Relaxed structures from a DFT study of the aqueous cleavage of the Ga-As bond of Ga(OH)2(H2O)-AsH2 (a cluster model of GaAs) by OH⁻; 2 further explicit waters, hydrolysis

They can include metastable forms and fragments. Learned potentials proposed many of the starting structures.

The reactants' complex (1 As, 1 Ga, 11 H and 6 O atoms, charge -1, singlet), relaxed in B3LYP-D4 in a continuum of water:
19
pbc="F F F"
O -1.211 0.68 1.119
Ga -1.034 -0.748 -0.11
O -0.473 0.108 -1.706
O 0.532 -1.639 0.47
As -2.965 -2.228 -0.407
O 2.701 -0.035 0.378
O 1.815 1.447 -1.83
O 1.16 1.643 2.07
H -1.817 0.442 1.836
H -1.216 0.524 -2.167
H 0.638 -2.489 0.019
H 1.945 -0.683 0.401
H -3.915 -1.071 -0.712
H -3.317 -2.219 1.08
H 2.511 0.508 -0.42
H 1.647 2.353 -1.533
H 0.921 0.994 -1.797
H 1.799 1.106 1.552
H 0.28 1.308 1.757

The products' complex (1 As, 1 Ga, 11 H and 6 O atoms, charge -1, singlet), relaxed in B3LYP-D4 in a continuum of water:
19
pbc="F F F"
O 2.556 -1.241 -0.124
Ga 1.338 -0.005 0.543
O -0.087 -0.976 1.28
O 0.777 1.073 -0.886
As -2.222 2.247 1.366
O 2.182 1.112 1.767
O -0.917 -2.464 -0.884
O -0.106 -0.565 -2.817
H 2.101 -1.94 -0.616
H -0.804 -0.377 1.541
H 0.044 1.642 -0.604
H 2.377 0.645 2.592
H -2.133 1.409 0.095
H -2.397 1.021 2.259
H -0.711 2.272 1.558
H -0.666 -1.961 -0.07
H -0.68 -1.851 -1.613
H 0.204 0.093 -2.131
H -0.854 -0.136 -3.258

An intermediate (1 As, 1 Ga, 11 H and 6 O atoms, charge -1, singlet), relaxed in B3LYP-D4 in a continuum of water:
19
pbc="F F F"
O -1.12 -0.763 0.881
Ga 0.692 -1.115 0.639
O 0.952 -2.573 -0.446
O 1.719 -1.305 2.153
As 0.482 2.642 1.93
O 1.394 0.475 -0.277
O -2.125 -0.53 -1.605
O 0.1 0.684 -2.57
H -1.215 0.112 1.296
H 0.315 -2.587 -1.175
H 1.682 -0.491 2.679
H 1.143 1.273 0.334
H -0.949 2.089 2.009
H 0.959 1.694 3.039
H 0.933 0.626 -1.163
H -1.808 -0.65 -0.666
H -2.262 -1.427 -1.944
H -0.756 0.253 -2.303
H -0.135 1.593 -2.812

An intermediate (1 As, 1 Ga, 11 H and 6 O atoms, charge -1, singlet), relaxed in B3LYP-D4 in a continuum of water:
19
pbc="F F F"
O 1.785 0.653 1.664
Ga 1.508 0.599 -0.182
O 3.034 0.835 -1.203
O 0.256 1.822 -0.707
As 0.635 -1.731 -0.619
O -0.874 0.317 2.548
O -2.683 -0.441 -1.754
O -2.088 1.033 0.303
H 2.378 -0.055 1.957
H 3.755 0.263 -0.899
H -0.644 1.577 -0.331
H -1.359 0.602 1.711
H -0.557 -2.154 0.186
H 0.183 -2.026 -2.02
H 0.077 0.412 2.318
H -1.825 -0.755 -2.076
H 1.594 -2.858 -0.365
H -2.715 1.761 0.419
H -2.458 0.145 -0.948

A reactant or product on its own (5 H and 3 O atoms, charge -1, singlet), relaxed in B3LYP-D4 in a continuum of water:
8
pbc="F F F"
O -0.366 0.911 -0.134
O 0.151 0.067 2.246
O 0.454 -0.912 -1.758
H -0.081 0.389 1.296
H -1.316 1.061 -0.246
H 0.128 -0.899 2.195
H 0.113 -0.17 -1.13
H 0.917 -0.446 -2.469
